Relaxed point defects in GeCu2S3 (Cc)

Each is one defect in a periodic cell, named by the atoms that it adds and removes. Nearby atoms may have rearranged, and its site needn't be the most stable one. Unless it was free, the lattice is the bulk crystal's, which may come from another functional.

One S vacancy (Cu16Ge8S23, charge -2), loosely relaxed in r2SCAN+rVV10:
47
Lattice="-5.2524 5.5838 6.0966 -5.2524 -5.5838 6.0966 7.5407 5.5838 6.0159" pbc="T T T"
Ge -0.974 -0.856 3.119
S -2.049 1.019 3.686
S 1.138 2.807 3.885
Cu -5.193 2.846 6.094
Cu 1.019 2.753 6.135
Cu -2.053 4.569 6.052
Cu 4.295 4.624 6.073
Ge -5.184 -4.594 6.18
Ge -2.32 0.539 6.206
S -0.054 0.915 6.821
S -3.056 2.691 6.797
S 3.24 2.772 6.801
S 0.086 4.67 6.844
S 6.483 4.663 6.785
Ge -3.035 -1.083 8.841
Cu 3.331 6.552 9.016
Cu -6.193 -2.723 9.138
Cu 0.044 0.869 9.093
Cu -3.119 2.757 9.055
Cu 3.245 2.767 9.056
Cu -3.121 6.561 9.143
Cu -6.295 1.014 9.177
Ge 0.137 4.61 9.176
S 2.299 4.688 9.75
S -0.94 2.791 9.835
S -7.373 2.902 9.829
S 2.276 8.386 9.821
S -0.965 -0.957 9.914
S -7.287 -0.898 9.863
S -4.132 0.908 9.924
S 2.222 0.928 9.858
S -4.103 4.636 9.858
S -0.942 6.546 9.883
Cu -7.053 2.399 11.928
Cu 1.929 4.689 11.939
Cu -0.872 2.871 12.105
Cu -4.17 4.738 12.149
Ge -4.03 1.001 12.186
Ge -0.855 6.599 12.243
S -1.904 0.987 12.844
S -8.317 0.91 12.941
S -5.116 2.815 12.921
S 1.298 2.824 12.877
S -1.992 4.677 12.907
S 1.294 6.578 12.877
Cu -5.158 2.834 15.199
Ge -1.877 4.605 15.269

One Ge vacancy (Cu16Ge7S24, charge -4), relaxed in r2SCAN+rVV10:
47
Lattice="-5.2524 5.5838 6.0966 -5.2524 -5.5838 6.0966 7.5407 5.5838 6.0159" pbc="T T T"
Ge -1.017 -1.024 2.972
S -2.082 0.93 3.805
S 1.073 2.766 3.768
Cu 1.122 2.808 6.025
Cu 4.375 4.659 6.082
Cu -2.087 4.771 6.056
Ge -2.07 0.968 6.156
S -3.15 -1.016 6.84
S 0.083 0.947 6.789
S 3.294 2.789 6.771
S -3.093 2.858 6.77
S 0.084 4.636 6.842
S 6.51 4.793 6.806
Cu -6.342 -2.809 8.949
Cu -3.106 2.782 9.046
Cu -3.125 6.501 9.028
Cu 3.285 6.528 9.042
Cu -6.341 0.938 9.115
Cu 0.134 0.918 9.078
Cu 3.286 2.705 9.061
Cu 0.105 8.35 9.126
Ge -3.056 -1.038 9.189
Ge 0.173 4.589 9.199
S -7.33 -0.967 9.846
S -0.945 2.792 9.832
S -4.152 4.626 9.843
S 2.309 4.634 9.804
S 2.283 8.412 9.827
S -0.929 -0.935 9.85
S -4.147 0.921 9.885
S 2.234 0.904 9.921
S -7.347 2.803 9.934
S -0.984 6.499 9.9
Cu 2.183 4.523 12.142
Cu -4.157 4.675 12.114
Cu 2.232 8.492 12.14
Cu -7.329 2.702 12.234
Cu -0.803 2.866 12.168
Ge -4.041 0.992 12.27
Ge -0.829 6.557 12.254
S -1.903 0.994 12.839
S 1.297 2.601 12.766
S 1.312 6.531 12.842
S -8.416 0.93 12.919
S -5.129 2.806 12.932
S -1.988 4.653 12.874
Ge -1.954 4.732 15.277

One Ge vacancy (Cu16Ge7S24, charge -2, atomic moments summing to 1.7 μB), relaxed in r2SCAN+rVV10:
47
Lattice="-5.2524 5.5838 6.0966 -5.2524 -5.5838 6.0966 7.5407 5.5838 6.0159" pbc="T T T"
Ge -1.001 -1.016 2.963
S -2.089 0.917 3.814
S 1.103 2.763 3.753
Cu 1.128 2.792 6.019
Ge -2.043 0.967 6.147
Cu 4.387 4.638 6.077
Cu -2.136 4.752 6.078
S -3.151 -0.971 6.843
S 0.094 0.937 6.79
S -3.115 2.806 6.794
S 3.289 2.783 6.772
S 0.063 4.641 6.822
S 6.52 4.791 6.803
Cu -6.298 -2.753 9.031
Cu 3.293 2.714 9.047
Cu -3.102 6.495 9
Cu 3.284 6.521 9.042
Cu 0.141 0.916 9.071
Cu -6.361 0.953 9.115
Cu -3.098 2.792 9.067
Cu 0.13 8.371 9.1
Ge -3.036 -1.008 9.195
Ge 0.169 4.586 9.191
S -0.915 -0.935 9.849
S -0.938 2.776 9.831
S -4.14 4.64 9.849
S 2.299 4.627 9.806
S 2.279 8.396 9.84
S -7.344 -0.943 9.872
S -4.161 0.927 9.88
S 2.239 0.921 9.915
S -7.349 2.82 9.918
S -0.966 6.51 9.87
Cu -0.778 2.837 12.127
Cu 2.158 4.534 12.127
Cu -4.143 4.652 12.125
Cu 2.222 8.47 12.144
Ge -4.043 0.984 12.249
Cu -7.328 2.719 12.205
Ge -0.863 6.542 12.241
S -1.906 0.964 12.845
S 1.27 6.527 12.848
S -8.428 0.969 12.892
S 1.301 2.651 12.857
S -5.156 2.79 12.913
S -1.978 4.616 12.895
Ge -1.981 4.717 15.295

One Ge vacancy (Cu16Ge7S24, charge -3, atomic moments summing to 0.8 μB), relaxed in r2SCAN+rVV10:
47
Lattice="-5.2524 5.5838 6.0966 -5.2524 -5.5838 6.0966 7.5407 5.5838 6.0159" pbc="T T T"
Ge -1.006 -1.025 2.973
S -2.072 0.934 3.794
S 1.06 2.784 3.765
Cu 1.113 2.815 6.027
Ge -2.047 0.974 6.137
Cu 4.38 4.649 6.084
Cu -2.13 4.79 6.057
S -3.156 -0.975 6.842
S 0.091 0.943 6.791
S -3.097 2.829 6.788
S 3.279 2.793 6.775
S 0.048 4.655 6.824
S 6.517 4.771 6.809
Cu -6.332 -2.78 8.906
Cu 3.295 6.523 9.04
Cu -6.352 0.944 9.117
Cu 0.138 0.917 9.078
Cu 3.275 2.707 9.06
Cu -3.083 2.785 9.063
Cu -3.116 6.506 9.071
Cu 0.124 8.364 9.115
Ge -3.047 -1.024 9.195
Ge 0.171 4.593 9.191
S -7.337 -0.969 9.846
S -0.926 2.787 9.847
S 2.3 4.637 9.8
S 2.283 8.399 9.835
S -0.924 -0.936 9.852
S -4.157 0.928 9.877
S 2.241 0.897 9.923
S -7.359 2.812 9.924
S -4.147 4.623 9.86
S -0.975 6.512 9.887
Cu 2.192 4.518 12.141
Cu -4.155 4.651 12.134
Cu 2.237 8.462 12.146
Cu -7.325 2.712 12.218
Cu -0.784 2.855 12.171
Ge -0.858 6.559 12.25
Ge -4.041 0.985 12.251
S 1.339 2.577 12.742
S -1.903 0.982 12.84
S 1.278 6.517 12.84
S -5.153 2.787 12.925
S -1.982 4.638 12.88
S -8.413 0.97 12.954
Ge -1.963 4.72 15.282

One Ge vacancy (Cu16Ge7S24, charge -1, atomic moments summing to 0.8 μB), loosely relaxed in r2SCAN+rVV10:
47
Lattice="-5.2524 5.5838 6.0966 -5.2524 -5.5838 6.0966 7.5407 5.5838 6.0159" pbc="T T T"
Ge -1.005 -1.012 2.977
S 1.101 2.759 3.743
S -2.089 0.93 3.819
Cu 1.141 2.783 6.008
Cu 4.388 4.628 6.067
Cu -2.145 4.769 6.076
Ge -2.041 0.967 6.154
S -3.161 -0.968 6.849
S 0.102 0.938 6.798
S -3.113 2.811 6.808
S 3.287 2.788 6.775
S 0.055 4.632 6.82
S 6.516 4.776 6.813
Cu -6.287 -2.738 9.003
Cu 3.296 2.718 9.039
Cu -3.105 6.492 9.004
Cu 3.291 6.523 9.038
Cu 0.14 0.92 9.073
Cu -6.363 0.953 9.11
Cu -3.078 2.793 9.077
Ge -3.033 -0.997 9.196
Ge 0.168 4.595 9.19
S -0.907 -0.943 9.849
S -0.927 2.773 9.845
S -4.133 4.636 9.85
S 2.301 4.631 9.806
S 2.282 8.391 9.842
S -7.34 -0.944 9.879
S -4.168 0.932 9.883
S 2.237 0.936 9.919
S -7.355 2.812 9.923
S -0.972 6.524 9.867
Cu -0.785 2.833 12.131
Cu 2.159 4.531 12.118
Cu -4.151 4.646 12.121
Cu 2.236 8.464 12.14
Ge -4.046 0.977 12.248
Cu -7.327 2.701 12.201
Ge -0.868 6.537 12.242
S -1.908 0.954 12.848
S 1.301 2.65 12.837
S 1.27 6.526 12.847
S -8.452 0.974 12.893
S -5.164 2.788 12.908
S -1.991 4.611 12.904
Cu -5.107 2.79 15.181
Ge -1.982 4.72 15.304

One interstitial S atom (Cu16Ge8S25, charge -2), loosely relaxed in r2SCAN+rVV10:
49
Lattice="-5.2524 5.5838 6.0966 -5.2524 -5.5838 6.0966 7.5407 5.5838 6.0159" pbc="T T T"
Cu -0.964 2.649 2.985
Ge -1.012 -0.897 3.101
S 1.181 2.71 3.726
S -2.051 0.914 3.894
Cu -1.779 5.022 5.534
Cu 1.098 2.764 6.015
Cu -5.088 2.89 6.038
Ge -5.146 -4.644 6.137
Cu 4.313 4.627 6.06
Cu -5.164 -0.999 6.176
S -2.856 3.2 6.389
S -2.995 -1.197 6.732
Ge -2.187 1.026 6.665
S 3.291 2.75 6.762
S 6.492 4.64 6.754
S 0.061 0.965 6.876
S 0.239 4.573 7.203
S -3.327 1.222 8.626
Cu -2.756 3.43 8.648
Cu -6.452 0.989 8.889
Cu 3.325 2.742 9.022
Cu -3.056 6.435 9.044
Ge -3.076 -0.949 9.129
Cu 3.392 6.513 9.071
Cu 0.107 0.895 9.164
Cu 0.057 8.344 9.167
S -7.408 -1.014 9.41
Ge 0.367 4.555 9.417
S 2.275 0.896 9.812
S -7.302 2.814 9.771
S 2.236 8.329 9.782
S -0.937 -0.973 9.885
S -0.887 2.825 9.898
S -4.146 4.646 9.87
S 2.499 4.626 9.922
S -0.909 6.463 9.902
S -5.05 0.228 10.629
Cu -7.145 2.679 12.008
Cu -4.234 4.697 12.134
Cu -0.929 2.801 12.152
Ge -0.789 6.573 12.209
Ge -4.101 0.937 12.461
S 1.395 6.56 12.7
S -8.245 0.901 12.836
S 1.271 2.728 12.816
S -2.046 4.664 12.762
S -1.923 0.935 12.888
S -5.124 2.822 13.01
Ge -2.007 4.529 15.088

One interstitial Ge atom (Cu16Ge9S24, charge +2), loosely relaxed in r2SCAN+rVV10:
49
Lattice="-5.2524 5.5838 6.0966 -5.2524 -5.5838 6.0966 7.5407 5.5838 6.0159" pbc="T T T"
Cu -1.033 2.718 2.966
Ge -1.042 -1.011 3.069
S 1.103 2.827 3.732
S -2.079 0.915 3.78
Cu -2.469 4.582 5.787
Cu 1.195 2.797 5.98
Cu 4.306 4.635 6.009
Cu -5.244 -0.926 6.097
Ge -1.942 0.893 6.112
S -3.203 2.631 6.724
S -3.092 -0.961 6.849
S 0.16 0.968 6.764
S 3.309 2.786 6.79
S 6.465 4.638 6.757
S 0.219 4.615 6.852
Ge -2.274 4.482 8.17
Cu 0.112 0.849 9.017
Cu 3.335 2.73 9.039
Cu 3.312 6.5 9.039
Cu -6.306 0.928 9.083
Cu -3.083 6.613 9.106
Cu 0.11 8.345 9.063
Ge -2.985 -0.989 9.189
Ge 0.307 4.596 9.248
Cu -3.041 2.689 9.618
S -7.303 -0.976 9.729
S -0.877 -0.97 9.835
S 2.254 0.905 9.802
S 2.265 8.347 9.765
S -4.191 0.844 9.937
S -0.794 2.698 9.895
S -7.314 2.756 9.861
S 2.413 4.612 9.852
S -4.174 4.67 9.925
S -0.88 6.531 9.938
Cu 2.176 8.403 11.999
Ge 2.257 0.992 12.128
Cu -7.258 2.837 12.114
Cu -0.904 2.808 12.142
Cu -4.144 4.632 12.227
Ge -4.008 0.961 12.28
Ge -0.835 6.573 12.27
S -8.375 1.006 12.79
S 1.255 2.808 12.832
S 1.299 6.524 12.843
S -1.881 0.939 12.874
S -5.145 2.756 12.898
S -1.976 4.647 12.874
Ge -1.912 4.567 15.196

S in place of one Cu atom (Cu15Ge8S25, charge +1), loosely relaxed in r2SCAN+rVV10:
48
Lattice="-5.2524 5.5838 6.0966 -5.2524 -5.5838 6.0966 7.5407 5.5838 6.0159" pbc="T T T"
Ge -0.946 -0.98 3.147
Cu -0.975 2.739 3.158
S 1.184 2.791 3.787
S -2.078 0.896 3.897
Cu 1.11 2.826 6.037
Cu -2.158 4.656 5.992
Cu -2.07 -2.748 6.077
Cu -5.228 2.773 6.073
Cu 4.328 4.632 6.066
Ge -5.211 -4.651 6.236
Ge -1.976 0.945 6.255
S 0.159 0.947 6.816
S -3.08 2.779 6.826
S 3.264 2.799 6.813
S -0.01 4.643 6.751
S 6.473 4.585 6.821
S -3.062 -0.92 6.956
Cu 3.382 6.654 8.998
Cu -6.266 0.942 9.139
Cu 0.11 0.918 9.086
Cu -3.065 2.787 9.092
Cu 3.341 2.786 9.071
Ge 0.046 4.62 9.079
Cu -3.099 6.502 9.084
Ge -2.961 -0.986 9.239
S 2.296 4.743 9.479
S -7.284 -0.947 9.833
S -0.911 2.778 9.834
S 2.272 8.413 9.822
S -0.85 -0.939 9.894
S -4.106 0.934 9.899
S 2.257 0.952 9.894
S -7.303 2.783 9.886
S -4.078 4.636 9.87
S -0.948 6.56 9.876
S 1.678 4.705 11.534
Cu -0.968 2.79 12.095
Cu -4.143 4.644 12.141
Ge -4.098 0.978 12.239
Ge -0.945 6.564 12.218
S -1.964 0.926 12.836
S -8.33 0.955 12.907
S -5.169 2.79 12.906
S -1.992 4.627 12.915
S 1.239 6.543 12.856
S 1.101 2.572 13.039
Cu -5.135 2.798 15.159
Ge -1.878 4.633 15.264

Cu in place of one S atom (Cu17Ge8S23, charge +1), loosely relaxed in r2SCAN+rVV10:
48
Lattice="-5.2524 5.5838 6.0966 -5.2524 -5.5838 6.0966 7.5407 5.5838 6.0159" pbc="T T T"
Cu -1.036 2.642 2.98
Ge -0.972 -1.059 3.118
S -2.065 0.796 3.807
S 1.085 2.821 3.774
Cu -3.19 2.925 5.124
Cu -1.906 5.063 5.863
Cu 1.137 2.765 6.042
Cu 4.303 4.631 6.021
Cu -1.996 -2.715 6.088
Ge -5.208 -4.587 6.189
Ge -2.094 1.207 6.255
S 0.087 0.922 6.752
S 3.283 2.791 6.803
S 0.086 4.619 6.816
S 6.467 4.656 6.791
S -3.105 -0.879 6.862
Cu 0.096 0.856 9.014
Cu 3.327 6.421 9.025
Cu 3.32 2.795 9.071
Cu -3.113 6.568 9.142
Cu 0.123 8.314 9.114
Ge -3.012 -1.014 9.16
Cu -6.313 0.871 9.175
Ge 0.152 4.596 9.18
Cu -3.065 2.766 9.498
S -7.351 -1.065 9.834
S -0.889 -0.979 9.84
S 2.23 0.964 9.844
S -0.905 2.737 9.775
S 2.272 4.634 9.828
S -4.087 4.653 9.787
S 2.36 8.344 9.802
S -4.145 0.896 9.881
S -7.325 2.738 9.915
S -0.96 6.502 9.895
Cu 1.934 8.387 11.97
Cu -0.937 2.801 12.051
Cu -4.192 4.634 12.069
Cu 2.282 4.64 12.115
Ge -4.041 0.966 12.249
Ge -0.869 6.578 12.237
S 1.213 2.789 12.833
S -2.006 4.653 12.836
S -1.916 0.938 12.86
S -5.114 2.78 12.942
S 1.265 6.492 12.899
S -8.351 1.021 12.96
Ge -1.959 4.679 15.159

Cu in place of one S atom (Cu17Ge8S23, charge -1), loosely relaxed in r2SCAN+rVV10:
48
Lattice="-5.2524 5.5838 6.0966 -5.2524 -5.5838 6.0966 7.5407 5.5838 6.0159" pbc="T T T"
Ge -0.961 -0.856 3.126
S -2.043 1.059 3.663
S 1.084 2.728 3.987
Cu -2.043 4.627 6.049
Ge -2.228 0.753 6.078
Cu -5.204 2.873 6.077
Cu 4.309 4.64 6.062
Ge -5.186 -4.58 6.183
Cu 1.036 2.754 6.231
Cu -3.22 -1.224 6.703
S -0.04 0.896 6.826
S -3.058 2.756 6.788
S 3.259 2.791 6.814
S 6.481 4.682 6.794
S 0.089 4.681 6.85
Ge -3.065 -1.231 9.008
Cu 3.328 6.562 9.009
Cu -6.188 -2.676 9.115
Cu 0.011 0.875 9.107
Cu -3.101 2.711 9.056
Cu 3.235 2.758 9.057
Cu -6.29 1.052 9.188
Ge 0.141 4.635 9.176
Cu -3.135 6.538 9.176
S 2.306 4.696 9.738
S -0.93 2.812 9.831
S 2.282 8.397 9.814
S -0.971 -0.986 9.898
S -7.286 -0.868 9.87
S -4.112 0.849 9.894
S 2.2 0.929 9.864
S -7.39 2.921 9.856
S -4.092 4.591 9.85
S -0.947 6.556 9.891
Cu -7.075 2.417 11.949
Cu 1.956 4.742 11.929
Cu -0.851 2.892 12.092
Cu -4.154 4.724 12.134
Ge -3.998 0.981 12.18
Ge -0.861 6.607 12.249
S -1.875 1.003 12.838
S -5.095 2.792 12.895
S 1.324 2.869 12.866
S -1.987 4.683 12.909
S 1.288 6.615 12.889
S -8.33 0.927 12.975
Cu -5.136 2.822 15.172
Ge -1.875 4.62 15.268

Cu in place of one S atom (Cu17Ge8S23, charge -3), loosely relaxed in r2SCAN+rVV10:
48
Lattice="-5.2524 5.5838 6.0966 -5.2524 -5.5838 6.0966 7.5407 5.5838 6.0159" pbc="T T T"
Ge -1.156 -0.917 3.141
S 0.933 2.82 3.803
S -2.209 0.931 3.893
Cu -1.51 4.404 5.666
Cu 1.358 2.517 6.012
Cu 4.283 4.555 6.024
Cu -5.251 -0.939 6.101
Cu -5.213 3.007 6.131
Ge -4.903 -4.529 6.347
Ge -2.354 1.224 6.491
S 0.42 4.519 6.698
S 3.448 2.632 6.819
S 6.395 4.785 6.844
S -3.11 -1.261 6.881
S -0.007 0.997 6.907
S -3.15 3.649 6.91
Cu -2.844 5.98 7.181
S -1.32 6.523 8.778
Cu -3.117 2.817 9.012
Cu 3.207 6.523 9.048
Cu -6.473 -2.853 9.068
Ge -3.066 -1.101 9.12
Cu -6.267 1.059 9.121
Cu 3.182 2.797 9.077
Ge 0.013 4.678 9.052
Cu 0.026 0.93 9.185
S -7.352 -0.855 9.699
Cu -3.298 6.512 9.708
S -0.957 -1.025 9.832
S -4.076 0.914 9.823
S 2.131 4.687 9.802
S -7.448 2.793 9.921
S -0.998 2.853 9.856
S -4.277 4.592 9.922
S 2.177 8.387 9.863
S 2.189 0.924 9.963
Ge -0.582 6.491 11.935
Cu -0.925 2.848 12.129
Ge -3.933 0.973 12.17
Cu -7.228 2.606 12.179
Cu -4.142 4.84 12.175
S -5.032 2.807 12.72
S 1.245 2.761 12.823
S -1.854 0.935 12.864
S 1.519 6.62 12.919
S -1.971 4.682 12.973
Cu -5.155 2.768 15.004
Ge -2.009 4.635 15.238

Cu in place of one Ge atom (Cu17Ge7S24, charge -3), loosely relaxed in r2SCAN+rVV10:
48
Lattice="-5.2524 5.5838 6.0966 -5.2524 -5.5838 6.0966 7.5407 5.5838 6.0159" pbc="T T T"
Ge -1.02 -1.02 2.99
S -2.091 0.925 3.791
S 1.078 2.773 3.759
Cu 1.112 2.808 6.016
Cu 4.318 4.641 6.042
Ge -2.061 0.967 6.144
Cu -2.056 4.72 6.084
Cu -5.18 -4.64 6.168
S -3.144 -0.998 6.83
S 0.076 0.959 6.788
S -3.088 2.838 6.785
S 3.275 2.774 6.761
S 6.463 4.688 6.78
S 0.1 4.643 6.851
Cu -6.338 -2.794 9.04
Cu 3.299 2.725 9.04
Cu 3.281 6.525 9.036
Cu -6.347 0.936 9.119
Cu 0.102 0.92 9.075
Cu -3.111 2.787 9.059
Cu -3.11 6.507 9.08
Cu 0.108 8.354 9.119
Ge -3.06 -1.02 9.184
Ge 0.18 4.588 9.207
S -0.93 -0.939 9.834
S -0.95 2.791 9.829
S -4.154 4.636 9.834
S 2.317 4.629 9.804
S 2.279 8.404 9.819
S -7.339 -0.945 9.88
S -4.158 0.929 9.88
S 2.226 0.919 9.878
S -7.352 2.802 9.92
S -0.958 6.501 9.9
Cu -0.889 2.85 12.135
Cu 2.226 4.598 12.107
Cu -4.172 4.692 12.106
Cu 2.284 8.431 12.11
Cu -7.284 2.763 12.199
Ge -0.844 6.552 12.248
Ge -4.05 0.994 12.258
S -1.913 0.967 12.838
S 1.219 2.756 12.832
S -8.3 0.95 12.949
S -5.113 2.814 12.931
S -2.008 4.66 12.873
S 1.287 6.537 12.851
Ge -1.942 4.705 15.27

Cu in place of one Ge atom (Cu17Ge7S24, charge -1), loosely relaxed in r2SCAN+rVV10:
48
Lattice="-5.2524 5.5838 6.0966 -5.2524 -5.5838 6.0966 7.5407 5.5838 6.0159" pbc="T T T"
Ge -1.008 -1.005 3.023
S 1.091 2.752 3.734
S -2.088 0.939 3.818
Cu 1.13 2.765 5.993
Cu 4.325 4.647 6.04
Cu -5.229 -4.578 6.133
Cu -5.253 2.839 6.1
Cu -2.072 4.729 6.08
Ge -2.052 0.973 6.167
S -3.157 -0.981 6.844
S 0.094 0.935 6.799
S -3.091 2.831 6.822
S 3.271 2.792 6.753
S 0.093 4.612 6.827
S 6.465 4.68 6.809
Cu 3.307 2.755 9.007
Cu 3.29 6.528 9.043
Cu -6.308 -2.76 9.063
Cu 0.119 0.919 9.072
Cu -6.349 0.952 9.105
Cu -3.066 2.784 9.09
Cu -3.105 6.486 9.052
Cu 0.135 8.363 9.084
Ge -3.045 -1.007 9.191
Ge 0.173 4.59 9.189
S -0.915 -0.948 9.839
S -4.135 4.63 9.849
S 2.306 4.639 9.8
S 2.278 8.393 9.835
S -7.332 -0.928 9.888
S -4.164 0.932 9.879
S 2.251 0.953 9.877
S -7.363 2.808 9.913
S -0.918 2.771 9.861
S -0.961 6.517 9.868
Cu -0.903 2.85 12.136
Cu 2.221 4.588 12.08
Cu -4.167 4.653 12.116
Ge -4.056 0.973 12.245
Cu -7.305 2.729 12.178
Ge -0.86 6.558 12.234
S 1.267 6.533 12.845
S -8.353 0.943 12.916
S -1.924 0.961 12.855
S -5.15 2.789 12.908
S 1.202 2.782 12.857
S -2.016 4.662 12.914
Ge -1.944 4.689 15.289

Cu in place of one Ge atom (Cu17Ge7S24, charge -2, atomic moments summing to 0.9 μB), relaxed in r2SCAN+rVV10:
48
Lattice="-5.2524 5.5838 6.0966 -5.2524 -5.5838 6.0966 7.5407 5.5838 6.0159" pbc="T T T"
Ge -1.007 -1.012 3.015
S 1.085 2.765 3.746
S -2.091 0.931 3.807
Cu 1.116 2.786 6.007
Cu 4.325 4.642 6.041
Cu -5.217 -4.594 6.136
Cu -5.257 2.842 6.101
Cu -2.069 4.727 6.089
Ge -2.052 0.97 6.156
S -3.15 -0.984 6.839
S 0.087 0.943 6.795
S -3.09 2.829 6.805
S 3.271 2.781 6.751
S 0.092 4.631 6.836
S 6.466 4.684 6.802
Cu 3.305 2.745 9.014
Cu 3.284 6.528 9.042
Cu -6.321 -2.774 9.056
Cu -6.348 0.946 9.113
Cu 0.109 0.919 9.075
Cu -3.087 2.783 9.076
Cu -3.106 6.497 9.064
Cu 0.123 8.358 9.099
Ge -3.05 -1.014 9.189
Ge 0.178 4.589 9.194
S -0.921 -0.945 9.836
S -0.931 2.783 9.847
S -4.138 4.632 9.846
S 2.312 4.635 9.8
S 2.278 8.401 9.828
S -7.334 -0.935 9.888
S -4.161 0.928 9.881
S 2.246 0.936 9.866
S -7.359 2.809 9.914
S -0.961 6.506 9.881
Cu -0.901 2.85 12.136
Cu 2.23 4.589 12.092
Cu -4.169 4.666 12.115
Ge -4.052 0.981 12.25
Cu -7.297 2.745 12.185
Ge -0.851 6.555 12.24
S -1.919 0.96 12.848
S 1.208 2.772 12.85
S 1.276 6.532 12.849
S -8.339 0.95 12.928
S -5.137 2.795 12.917
S -2.011 4.663 12.897
Ge -1.937 4.692 15.279

Ge in place of one S atom (Cu16Ge9S23, charge -2), relaxed in r2SCAN+rVV10:
48
Lattice="-5.2524 5.5838 6.0966 -5.2524 -5.5838 6.0966 7.5407 5.5838 6.0159" pbc="T T T"
Ge -0.981 -0.946 3.155
S -2.063 0.96 3.804
S 1.136 2.813 3.819
Cu -2.065 4.679 6.002
Cu -5.223 2.805 6.102
Cu 1.142 2.859 6.065
Cu 4.336 4.667 6.068
Ge -5.208 -4.599 6.201
Ge -2.061 0.874 6.258
Ge -3.239 -1.142 6.657
S 0.123 1.011 6.807
S -3.053 2.835 6.781
S 3.263 2.859 6.841
S 6.495 4.642 6.812
S 0.06 4.688 6.783
Ge -3.009 -1.019 9.025
Cu -3.119 2.763 9.047
Cu -6.233 -2.798 9.109
Cu -6.256 0.907 9.079
Cu 0.062 0.907 9.081
Cu 3.296 2.776 9.108
Ge 0.13 4.616 9.146
Cu -3.138 6.531 9.106
Cu 3.305 6.502 9.084
Cu 0.108 8.378 9.101
S -7.288 -0.942 9.828
S -7.298 2.765 9.795
S -0.957 2.798 9.817
S 2.25 4.644 9.802
S 2.28 8.38 9.828
S -0.913 -0.947 9.902
S -4.119 0.91 9.913
S 2.234 0.927 9.867
S -4.104 4.631 9.869
S -0.972 6.532 9.87
Cu -7.195 2.672 12.049
Cu -0.991 2.848 12.079
Cu 2.1 4.629 12.051
Ge -4.037 1.007 12.22
Cu -4.18 4.687 12.16
Ge -0.888 6.646 12.243
S 1.261 6.52 12.807
S -8.331 0.925 12.911
S -1.926 0.958 12.894
S 1.16 2.748 12.851
S -5.146 2.79 12.918
S -2.005 4.688 12.909
Ge -1.886 4.603 15.254

Ge in place of one Cu atom (Cu15Ge9S24, charge +3), loosely relaxed in r2SCAN+rVV10:
48
Lattice="-5.2524 5.5838 6.0966 -5.2524 -5.5838 6.0966 7.5407 5.5838 6.0159" pbc="T T T"
Cu -1.018 2.737 3.006
Ge -0.968 -1.026 3.231
S -2.107 0.915 3.804
S 1.11 2.786 3.768
Cu 1.104 2.82 6.029
Cu -2.093 4.673 6.027
Cu 4.314 4.656 6.018
Ge -5.141 -4.523 6.105
Cu -2.043 -2.767 6.076
Ge -1.99 0.863 6.128
S 0.105 0.958 6.799
S -3.079 2.805 6.828
S 3.256 2.826 6.784
S 0.055 4.655 6.827
S 6.465 4.676 6.756
S -3.157 -0.959 6.869
Cu 3.301 2.803 9.039
Cu 3.272 6.463 9.044
Cu -6.291 0.939 9.148
Cu 0.056 0.929 9.073
Cu -3.109 2.793 9.092
Cu -3.134 6.523 9.086
Cu 0.076 8.351 9.067
Ge -3.032 -1.002 9.235
Ge 0.136 4.579 9.169
S -7.253 -0.969 9.847
S -0.902 -0.944 9.837
S 2.224 0.966 9.797
S -0.971 2.783 9.825
S 2.257 4.629 9.822
S 2.256 8.347 9.769
S -4.13 0.923 9.899
S -7.357 2.77 9.899
S -4.089 4.648 9.859
S -0.977 6.511 9.851
Ge 2.338 8.358 12.04
Cu -0.951 2.808 12.085
Cu 2.212 4.626 12.101
Cu -4.14 4.667 12.138
Ge -4.069 0.984 12.245
Ge -0.978 6.602 12.162
S -1.937 0.946 12.88
S -8.311 0.952 12.91
S -5.143 2.803 12.911
S 1.193 2.761 12.856
S -1.98 4.638 12.901
S 1.255 6.52 12.867
Ge -1.828 4.701 15.232

Ge in place of one Cu atom (Cu15Ge9S24, charge +1), loosely relaxed in r2SCAN+rVV10:
48
Lattice="-5.2524 5.5838 6.0966 -5.2524 -5.5838 6.0966 7.5407 5.5838 6.0159" pbc="T T T"
Cu -1.055 2.77 3.051
Ge -0.979 -0.979 3.171
S 1.115 2.829 3.742
S -2.118 0.914 3.868
Cu 1.142 2.888 5.995
Cu -2.187 4.674 6.001
Cu 4.353 4.659 6.131
Ge -5.215 -4.662 6.187
Ge -1.903 1.041 6.233
S -0.025 4.671 6.718
S 0.221 1.016 6.806
S -3.111 2.789 6.829
S 3.283 2.797 6.783
S 6.501 4.602 6.837
S -2.702 -0.923 7.08
Cu 3.273 2.739 9.048
Ge -0.024 4.606 9.04
Cu 3.287 6.541 9.037
Cu -6.308 0.923 9.107
Cu 0.091 0.914 9.071
Cu -3.145 2.775 9.095
Cu -3.165 6.521 9.099
Ge -2.929 -0.961 9.358
S 2.141 4.647 9.485
S -7.325 -0.942 9.841
S -0.983 2.771 9.797
S -1.003 6.55 9.834
S 2.251 8.373 9.83
S -4.156 0.926 9.908
S 2.232 0.919 9.869
S -7.363 2.787 9.854
S -4.11 4.642 9.878
S -0.808 -0.933 9.973
Ge 2.433 4.55 11.9
Cu -1.01 2.855 12.039
Cu -7.296 2.768 12.101
Cu 2.28 8.322 12.101
Ge -4.077 0.998 12.25
Cu -4.169 4.661 12.152
Ge -0.955 6.558 12.178
S 1.192 6.484 12.823
S -8.356 0.976 12.918
S -1.943 0.964 12.854
S 1.109 2.691 12.884
S -5.165 2.791 12.915
S -2.025 4.651 12.902
Cu -5.147 2.8 15.179
Ge -1.907 4.59 15.255
